Relaxed structures from a DFT study of As on Si's site at the 90° Shockley partial in Si (Fd-3m)

They can include metastable forms and reference structures, such as a clean host or a free molecule. Learned potentials proposed many of the starting structures, and made any amorphous part.

The defect in the dipole's cell (AsSi575, net moment 1 μB), relaxed in r2SCAN:
576
Lattice="18.8602 -18.9094 0.0129 21.0645 18.9094 -0.0214 0 0 15.3992" pbc="T T T"
Si 19.639 -16.153 0.018
Si 21.828 -15.352 0.018
Si 15.068 -12.998 0.014
Si 21.736 -12.995 0.013
Si 17.29 -12.207 0.016
Si 23.921 -12.166 0.012
Si 10.549 -9.862 0.016
Si 17.256 -9.843 0.012
Si 23.893 -9.824 0.008
Si 19.481 -9.059 0.011
Si 19.509 -6.7 0.011
Si 8.261 -5.881 0.009
Si 15.066 -5.9 0.005
Si 21.735 -5.91 0.008
Si 28.328 -5.931 0.025
Si 21.838 -3.552 0.008
Si 28.37 -3.582 0.028
Si 15.166 -3.535 0.005
Si 3.678 -2.758 0.019
Si 17.438 -2.761 0.005
Si 24.069 -2.759 -0.003
Si 17.746 -0.414 0.015
Si 1.079 0.394 0.029
Si 19.983 0.394 -0.005
Si 20.271 2.743 0.008
Si 34.014 2.706 0.012
Si 7.343 2.79 0.001
Si 13.752 2.893 0.016
Si 29.335 3.44 0.043
Si 22.518 3.543 0.004
Si 36.223 3.547 0.004
Si 15.963 3.601 0.007
Si 29.365 5.836 0.02
Si 16.022 5.937 0.01
Si 22.626 5.902 0.005
Si 31.61 6.648 -0.002
Si 18.232 6.708 0.003
Si 24.868 6.68 0.005
Si 24.898 9.048 0.004
Si 11.642 9.062 -0.01
Si 18.25 9.055 0.005
Si 13.848 9.823 0.025
Si 20.458 9.848 -0.001
Si 27.132 9.832 0.014
Si 20.421 12.204 -0.004
Si 27.105 12.207 0.001
Si 16.017 12.94 -0.011
Si 22.63 12.995 -0.005
Si 22.534 15.354 -0.008
Si 18.099 16.133 -0.011
Si 3.347 -0.399 0.08
Si 7.632 0.427 0.071
Si 13.823 12.157 0.057
Si 30.585 -2.855 0.158
Si 13.356 0.61 0.262
Si 31.121 -0.61 0.655
Si 11.142 0.616 1.254
Si 33.327 -0.604 1.663
Si 11.721 -3.425 1.805
Si 23.311 0.396 1.847
Si 10.585 2.867 1.759
Si 16.321 -16.149 1.941
Si 18.523 -15.349 1.944
Si 18.42 -12.993 1.938
Si 25.024 -12.962 1.922
Si 13.896 -12.254 1.938
Si 20.627 -12.204 1.936
Si 13.89 -9.863 1.929
Si 20.59 -9.849 1.933
Si 27.183 -9.822 1.907
Si 16.128 -9.066 1.939
Si 29.401 -9.097 1.926
Si 9.433 -9.037 1.942
Si 22.798 -9.05 1.934
Si 29.394 -6.777 1.932
Si 16.16 -6.691 1.941
Si 22.821 -6.701 1.932
Si 9.436 -6.634 1.93
Si 18.405 -5.915 1.937
Si 25.037 -5.921 1.925
Si 11.686 -5.823 1.869
Si 18.51 -3.552 1.94
Si 25.119 -3.57 1.92
Si 4.834 -3.534 1.948
Si 33.739 -2.895 1.927
Si 20.757 -2.759 1.929
Si 14.057 -2.703 1.908
Si 21.045 -0.409 1.917
Si 27.637 -0.449 1.857
Si 37.704 0.401 1.914
Si 23.626 2.741 1.921
Si 4.076 2.758 1.933
Si 16.977 2.751 1.937
Si 32.738 3.392 1.929
Si 19.203 3.544 1.933
Si 25.912 3.5 1.898
Si 6.228 3.605 1.904
Si 12.719 3.728 1.921
Si 32.721 5.806 1.919
Si 19.305 5.899 1.929
Si 25.997 5.877 1.923
Si 12.739 6.036 1.93
Si 14.955 6.737 1.935
Si 21.528 6.698 1.927
Si 8.342 6.765 1.862
Si 28.27 9.035 1.937
Si 14.955 9.065 1.946
Si 21.559 9.058 1.927
Si 17.154 9.846 1.929
Si 23.784 9.847 1.925
Si 17.115 12.19 1.927
Si 23.756 12.212 1.923
Si 19.307 12.988 1.922
Si 25.98 13.01 1.926
Si 19.207 15.338 1.914
Si 21.393 16.142 1.915
Si 21.077 18.5 1.926
Si 31.587 -6.014 2.02
Si 27.335 -2.8 1.965
Si 7.058 -2.705 1.956
Si 14.536 -0.376 2.009
Si 4.479 0.412 2
Si 16.754 0.397 1.961
Si 30.392 2.659 2.026
Si 28.256 6.637 1.958
Si 31.566 -3.689 2.088
Si 6.793 -0.339 2.106
Si 29.809 0.356 2.327
Si 11.24 -0.342 3.462
Si 34.244 0.336 3.678
Si 9.472 3.682 3.694
Si 26.084 -9.074 3.839
Si 12.777 -9.029 3.846
Si 12.792 -6.631 3.824
Si 24.049 -2.801 3.847
Si 10.661 -2.648 3.753
Si 24.21 -0.454 3.819
Si 36.559 -0.419 3.784
Si 1.1 0.402 3.846
As 26.477 0.384 3.774
Si 33.984 2.702 3.828
Si 13.694 2.781 3.827
Si 22.527 3.544 3.844
Si 36.208 3.529 3.835
Si 22.636 5.906 3.847
Si 9.452 6.006 3.764
Si 24.879 6.688 3.843
Si 24.915 9.064 3.845
Si 20.413 12.194 3.847
Si 27.148 12.255 3.846
Si 22.62 12.985 3.846
Si 22.517 15.341 3.84
Si 18.103 16.145 3.837
Si 19.646 -16.149 3.869
Si 21.832 -15.346 3.87
Si 15.06 -13.015 3.858
Si 21.732 -12.996 3.862
Si 17.284 -12.221 3.861
Si 23.925 -12.198 3.857
Si 10.551 -9.864 3.862
Si 17.254 -9.857 3.859
Si 23.884 -9.855 3.855
Si 19.478 -9.072 3.858
Si 19.506 -6.715 3.856
Si 26.084 -6.746 3.85
Si 28.299 -6.046 3.854
Si 15.051 -5.872 3.863
Si 21.727 -5.923 3.855
Si 8.323 -5.802 3.863
Si 28.323 -3.738 3.865
Si 21.82 -3.572 3.851
Si 34.81 -3.611 3.878
Si 15.126 -3.497 3.869
Si 8.312 -3.387 3.854
Si 3.654 -2.767 3.864
Si 17.417 -2.748 3.866
Si 3.334 -0.407 3.87
Si 17.728 -0.401 3.921
Si 13.438 0.424 3.9
Si 19.996 0.395 3.872
Si 20.28 2.745 3.855
Si 27.011 2.779 3.87
Si 7.298 2.891 3.856
Si 15.912 3.551 3.858
Si 29.364 5.838 3.914
Si 15.999 5.903 3.859
Si 31.614 6.644 3.853
Si 18.215 6.686 3.853
Si 11.645 6.771 3.851
Si 18.24 9.037 3.85
Si 11.637 9.092 3.858
Si 13.856 9.814 3.878
Si 20.448 9.838 3.852
Si 27.153 9.864 3.854
Si 13.838 12.137 3.909
Si 16.016 12.955 3.861
Si 30.457 -2.874 4.025
Si 29.352 3.44 3.981
Si 7.706 0.602 4.123
Si 29.91 -0.617 4.523
Si 9.911 0.607 5.123
Si 27.712 -0.621 5.549
Si 10.45 2.851 5.627
Si 11.711 -3.434 5.738
Si 33.406 -0.434 5.712
Si 37.691 0.393 5.704
Si 8.357 6.745 5.714
Si 21.098 18.508 5.742
Si 16.297 -16.158 5.786
Si 18.506 -15.361 5.792
Si 18.41 -13.002 5.79
Si 25.023 -12.947 5.796
Si 13.938 -12.209 5.783
Si 20.619 -12.214 5.788
Si 20.58 -9.859 5.786
Si 13.91 -9.834 5.77
Si 27.191 -9.831 5.76
Si 16.144 -9.054 5.781
Si 22.788 -9.066 5.78
Si 29.396 -9.068 5.794
Si 9.432 -9.043 5.788
Si 16.173 -6.688 5.778
Si 22.804 -6.721 5.782
Si 29.391 -6.745 5.802
Si 9.435 -6.643 5.785
Si 25.016 -5.952 5.776
Si 31.596 -6.004 5.843
Si 18.415 -5.915 5.781
Si 11.681 -5.831 5.762
Si 4.818 -3.551 5.78
Si 18.523 -3.557 5.779
Si 25.068 -3.617 5.785
Si 27.276 -2.903 5.761
Si 20.769 -2.76 5.779
Si 33.698 -2.796 5.783
Si 7.028 -2.708 5.77
Si 14.019 -2.697 5.818
Si 21.063 -0.413 5.784
Si 4.319 0.406 5.821
Si 16.596 0.403 5.845
Si 23.296 0.408 5.782
Si 16.965 2.745 5.785
Si 4.08 2.77 5.782
Si 23.607 2.753 5.775
Si 19.199 3.537 5.777
Si 25.874 3.533 5.789
Si 32.86 3.51 5.786
Si 6.238 3.628 5.8
Si 12.665 3.582 5.754
Si 12.707 5.928 5.762
Si 19.303 5.896 5.777
Si 25.983 5.9 5.773
Si 32.782 5.883 5.775
Si 14.921 6.693 5.784
Si 21.53 6.689 5.773
Si 28.235 6.672 5.81
Si 14.938 9.033 5.799
Si 21.559 9.049 5.773
Si 28.262 9.056 5.786
Si 17.146 9.815 5.776
Si 23.784 9.835 5.772
Si 17.118 12.157 5.772
Si 23.751 12.2 5.768
Si 19.303 12.987 5.771
Si 25.973 12.995 5.769
Si 19.211 15.344 5.765
Si 21.4 16.145 5.766
Si 31.572 -3.681 5.899
Si 6.528 -0.374 5.883
Si 14.273 -0.337 5.946
Si 30.638 2.68 5.896
Si 31.222 0.37 6.179
Si 9.818 -0.372 7.309
Si 26.755 0.346 7.546
Si 10.41 -2.681 7.596
Si 24.445 -0.419 7.643
Si 34.509 0.37 7.6
Si 9.469 3.674 7.587
Si 9.444 5.997 7.641
Si 19.639 -16.153 7.718
Si 21.828 -15.352 7.718
Si 15.068 -12.998 7.714
Si 21.737 -12.995 7.713
Si 17.29 -12.207 7.716
Si 23.922 -12.165 7.712
Si 10.549 -9.862 7.716
Si 17.256 -9.843 7.712
Si 23.893 -9.824 7.708
Si 12.783 -9.052 7.697
Si 19.481 -9.059 7.711
Si 26.101 -9.041 7.685
Si 12.812 -6.668 7.674
Si 19.509 -6.7 7.711
Si 26.118 -6.701 7.701
Si 8.261 -5.881 7.709
Si 15.066 -5.9 7.704
Si 21.735 -5.909 7.708
Si 28.33 -5.928 7.718
Si 21.837 -3.552 7.708
Si 28.373 -3.579 7.729
Si 34.803 -3.635 7.684
Si 8.187 -3.508 7.698
Si 15.166 -3.535 7.704
Si 3.678 -2.758 7.719
Si 17.438 -2.761 7.704
Si 24.069 -2.758 7.704
Si 17.746 -0.414 7.711
Si 36.719 -0.413 7.662
Si 1.079 0.394 7.729
Si 19.983 0.394 7.692
Si 20.272 2.743 7.703
Si 27.031 2.701 7.67
Si 34.014 2.706 7.714
Si 7.343 2.79 7.701
Si 13.752 2.893 7.716
Si 29.335 3.439 7.747
Si 22.519 3.543 7.704
Si 36.223 3.547 7.704
Si 15.963 3.601 7.707
Si 29.366 5.836 7.722
Si 16.022 5.937 7.709
Si 22.626 5.902 7.701
Si 31.61 6.648 7.699
Si 11.649 6.739 7.682
Si 18.233 6.708 7.703
Si 24.869 6.679 7.704
Si 24.899 9.047 7.701
Si 11.642 9.061 7.691
Si 18.25 9.055 7.705
Si 13.848 9.823 7.725
Si 20.458 9.848 7.698
Si 27.132 9.832 7.713
Si 20.421 12.204 7.696
Si 27.105 12.207 7.7
Si 16.017 12.939 7.688
Si 22.63 12.995 7.694
Si 22.534 15.353 7.692
Si 18.099 16.133 7.688
Si 3.346 -0.399 7.78
Si 7.632 0.427 7.771
Si 13.823 12.157 7.757
Si 30.59 -2.856 7.857
Si 13.356 0.61 7.962
Si 31.13 -0.613 8.363
Si 11.142 0.616 8.953
Si 33.334 -0.607 9.361
Si 11.721 -3.424 9.505
Si 10.585 2.867 9.459
Si 16.322 -16.148 9.641
Si 18.523 -15.348 9.643
Si 18.42 -12.992 9.638
Si 25.024 -12.962 9.622
Si 13.895 -12.256 9.637
Si 20.628 -12.203 9.636
Si 13.89 -9.864 9.629
Si 20.591 -9.847 9.633
Si 27.184 -9.821 9.607
Si 16.128 -9.066 9.639
Si 29.401 -9.094 9.624
Si 9.432 -9.038 9.642
Si 22.799 -9.047 9.634
Si 29.393 -6.772 9.63
Si 16.161 -6.691 9.64
Si 22.824 -6.697 9.632
Si 9.436 -6.635 9.629
Si 18.406 -5.913 9.637
Si 25.039 -5.913 9.626
Si 11.686 -5.823 9.568
Si 18.512 -3.55 9.639
Si 25.127 -3.561 9.628
Si 4.833 -3.534 9.648
Si 33.741 -2.898 9.627
Si 20.76 -2.756 9.63
Si 14.058 -2.703 9.607
Si 21.047 -0.406 9.612
Si 27.607 -0.429 9.584
Si 23.314 0.393 9.565
Si 37.703 0.401 9.614
Si 23.628 2.739 9.618
Si 4.076 2.758 9.633
Si 16.978 2.751 9.636
Si 32.731 3.388 9.63
Si 19.205 3.542 9.632
Si 25.916 3.496 9.616
Si 6.228 3.605 9.604
Si 12.72 3.729 9.621
Si 32.72 5.802 9.62
Si 19.305 5.898 9.628
Si 25.994 5.872 9.62
Si 12.739 6.036 9.631
Si 14.955 6.737 9.635
Si 21.529 6.696 9.626
Si 8.343 6.765 9.561
Si 28.269 9.032 9.637
Si 14.955 9.065 9.646
Si 21.559 9.056 9.626
Si 17.154 9.846 9.629
Si 23.784 9.845 9.624
Si 17.115 12.19 9.627
Si 23.756 12.211 9.622
Si 19.307 12.987 9.622
Si 25.979 13.009 9.625
Si 19.207 15.338 9.614
Si 21.393 16.142 9.615
Si 21.076 18.5 9.625
Si 31.587 -6.013 9.72
Si 27.342 -2.785 9.656
Si 7.058 -2.706 9.655
Si 14.538 -0.376 9.707
Si 4.478 0.412 9.7
Si 16.756 0.396 9.659
Si 30.384 2.648 9.732
Si 28.253 6.634 9.66
Si 31.567 -3.689 9.791
Si 6.793 -0.34 9.806
Si 29.802 0.342 10.02
Si 11.241 -0.342 11.162
Si 34.246 0.336 11.378
Si 9.473 3.682 11.394
Si 26.084 -9.072 11.539
Si 12.775 -9.031 11.546
Si 26.084 -6.744 11.549
Si 12.791 -6.632 11.524
Si 24.062 -2.761 11.547
Si 10.661 -2.648 11.453
Si 24.291 -0.409 11.522
Si 36.559 -0.418 11.484
Si 1.099 0.402 11.546
Si 26.504 0.377 11.474
Si 33.983 2.703 11.527
Si 13.695 2.781 11.527
Si 22.53 3.54 11.544
Si 36.207 3.53 11.535
Si 22.636 5.903 11.547
Si 9.452 6.006 11.463
Si 24.88 6.685 11.543
Si 24.914 9.061 11.545
Si 20.413 12.193 11.547
Si 27.147 12.254 11.546
Si 22.62 12.984 11.545
Si 22.517 15.341 11.54
Si 18.102 16.145 11.537
Si 19.646 -16.149 11.568
Si 21.832 -15.346 11.569
Si 15.061 -13.013 11.558
Si 21.733 -12.995 11.562
Si 17.285 -12.218 11.561
Si 23.925 -12.198 11.557
Si 10.548 -9.868 11.562
Si 17.257 -9.854 11.558
Si 23.885 -9.855 11.555
Si 19.481 -9.066 11.558
Si 19.512 -6.707 11.556
Si 28.299 -6.04 11.553
Si 15.051 -5.873 11.563
Si 21.735 -5.91 11.555
Si 8.323 -5.802 11.563
Si 28.32 -3.732 11.561
Si 21.838 -3.556 11.551
Si 34.81 -3.612 11.579
Si 15.127 -3.496 11.569
Si 8.312 -3.387 11.553
Si 3.653 -2.767 11.563
Si 17.418 -2.747 11.566
Si 3.333 -0.407 11.57
Si 17.73 -0.399 11.621
Si 13.439 0.423 11.6
Si 19.999 0.393 11.572
Si 20.282 2.744 11.554
Si 26.99 2.701 11.574
Si 7.298 2.891 11.555
Si 15.913 3.55 11.557
Si 29.359 5.825 11.614
Si 16 5.903 11.559
Si 31.608 6.638 11.553
Si 18.216 6.685 11.552
Si 11.644 6.774 11.551
Si 18.24 9.036 11.55
Si 11.636 9.095 11.558
Si 13.855 9.815 11.578
Si 20.448 9.836 11.551
Si 27.152 9.862 11.554
Si 13.836 12.138 11.61
Si 16.015 12.955 11.561
Si 30.455 -2.871 11.725
Si 29.323 3.428 11.678
Si 7.707 0.601 11.822
Si 29.901 -0.619 12.227
Si 9.911 0.607 12.823
Si 27.687 -0.617 13.219
Si 10.451 2.851 13.327
Si 11.711 -3.434 13.438
Si 33.407 -0.432 13.413
Si 37.69 0.393 13.405
Si 8.357 6.746 13.413
Si 21.097 18.508 13.442
Si 16.296 -16.157 13.485
Si 18.505 -15.36 13.491
Si 18.41 -13.002 13.489
Si 25.023 -12.947 13.495
Si 13.938 -12.209 13.483
Si 20.619 -12.213 13.488
Si 20.581 -9.858 13.486
Si 13.911 -9.833 13.47
Si 27.191 -9.831 13.459
Si 16.145 -9.053 13.481
Si 22.789 -9.065 13.479
Si 29.395 -9.064 13.494
Si 9.43 -9.044 13.488
Si 16.174 -6.686 13.477
Si 22.806 -6.719 13.481
Si 29.389 -6.74 13.502
Si 9.434 -6.644 13.484
Si 31.595 -6.002 13.543
Si 18.417 -5.912 13.48
Si 25.016 -5.947 13.474
Si 11.68 -5.831 13.462
Si 4.818 -3.551 13.479
Si 18.526 -3.555 13.479
Si 25.076 -3.612 13.475
Si 27.283 -2.897 13.465
Si 20.772 -2.757 13.478
Si 33.696 -2.794 13.483
Si 7.028 -2.708 13.47
Si 14.019 -2.697 13.518
Si 21.066 -0.409 13.49
Si 4.318 0.406 13.521
Si 16.598 0.403 13.546
Si 23.3 0.404 13.469
Si 16.965 2.745 13.485
Si 4.08 2.77 13.482
Si 23.607 2.751 13.479
Si 19.2 3.536 13.477
Si 25.876 3.532 13.476
Si 32.856 3.509 13.484
Si 6.238 3.628 13.499
Si 12.665 3.582 13.453
Si 12.707 5.928 13.461
Si 19.303 5.895 13.477
Si 25.979 5.897 13.478
Si 32.782 5.882 13.473
Si 14.921 6.693 13.484
Si 21.53 6.687 13.473
Si 28.232 6.669 13.508
Si 14.938 9.033 13.499
Si 21.559 9.048 13.474
Si 28.261 9.054 13.486
Si 17.146 9.815 13.476
Si 23.784 9.834 13.472
Si 17.118 12.157 13.472
Si 23.751 12.199 13.468
Si 19.303 12.986 13.47
Si 25.972 12.994 13.469
Si 19.211 15.344 13.464
Si 21.399 16.145 13.465
Si 31.57 -3.679 13.597
Si 6.528 -0.374 13.582
Si 14.274 -0.337 13.646
Si 30.633 2.681 13.585
Si 31.222 0.372 13.87
Si 9.818 -0.372 15.009
Si 26.757 0.341 15.231
Si 10.411 -2.681 15.295
Si 24.447 -0.421 15.334
Si 34.508 0.371 15.302
Si 9.469 3.674 15.286
Si 9.444 5.997 15.34
Si 12.783 -9.052 15.396
Si 26.101 -9.043 15.384
Si 12.812 -6.668 15.374
Si 26.117 -6.703 15.398
Si 34.801 -3.633 15.383
Si 8.187 -3.508 15.397
Si 36.717 -0.413 15.363
Si 27.032 2.698 15.36
Si 11.649 6.739 15.381
